Relaxed crystal structures

Hg6Cd (P4/mmm), relaxed in r2SCAN:
{"group": "P4/mmm", "cell": {"a": 4.304, "c": 10.251}, "sites": [["Hg", "1a", 0, 0, 0], ["Hg", "1d", 0.5, 0.5, 0.5], ["Hg", "4i", 0, 0.5, 0.2305], ["Cd", "1b", 0, 0, 0.5]]}

HgCd (R-3m), relaxed in r2SCAN:
{"group": "R-3m", "cell": {"a": 3.467, "c": 13.507}, "sites": [["Hg", "3a", 0, 0, 0], ["Cd", "3b", 0, 0, 0.5]]}

Hg7Cd5 (C2/m), relaxed in r2SCAN:
{"group": "C2/m", "cell": {"a": 13.452, "b": 3.44, "c": 12.596, "beta": 92.81}, "sites": [["Hg", "2a", 0, 0, 0], ["Hg", "4i", 0.18, 0, 0.601], ["Hg", "4i", 0.3176, 0, 0.8243], ["Hg", "4i", 0.4597, 0, 0.2519], ["Cd", "2d", 0, 0.5, 0.5], ["Cd", "4i", 0.1326, 0, 0.3609], ["Cd", "4i", 0.3299, 0, 0.0655]]}

Hg3Cd11 (Immm), relaxed in r2SCAN:
{"group": "Immm", "cell": {"a": 3.323, "b": 13.717, "c": 13.988}, "sites": [["Hg", "2a", 0, 0, 0], ["Hg", "4i", 0, 0, 0.25], ["Cd", "2d", 0.5, 0, 0.5], ["Cd", "4h", 0, 0.172, 0.5], ["Cd", "8l", 0, 0.3244, 0.1804], ["Cd", "8l", 0, 0.3562, 0.3891]]}

Hg3Cd2 (Fdd2), relaxed in r2SCAN:
{"group": "Fdd2", "cell": {"a": 15.553, "b": 19.345, "c": 3.314}, "sites": [["Hg", "8a", 0, 0, 0], ["Hg", "16b", 0.1033, 0.1488, 0.5036], ["Cd", "16b", 0.0637, 0.2932, 0.2479]]}

Hg13Cd2 (R-3m), relaxed in r2SCAN:
{"group": "R-3m", "cell": {"a": 8.539, "c": 19.265}, "sites": [["Hg", "3a", 0, 0, 0], ["Hg", "18h", 0.1246, 0.8754, 0.5682], ["Hg", "18h", 0.1264, 0.8736, 0.7299], ["Cd", "6c", 0, 0, 0.149]]}

Hg7Cd4 (P-6m2), relaxed in r2SCAN:
{"group": "P-6m2", "cell": {"a": 9.729, "c": 3.279}, "sites": [["Hg", "1a", 0, 0, 0], ["Hg", "3j", 0.5441, 0.4559, 0], ["Hg", "3k", 0.1865, 0.8135, 0.5], ["Cd", "1c", "1/3", "2/3", 0], ["Cd", "3k", 0.839, 0.161, 0.5]]}
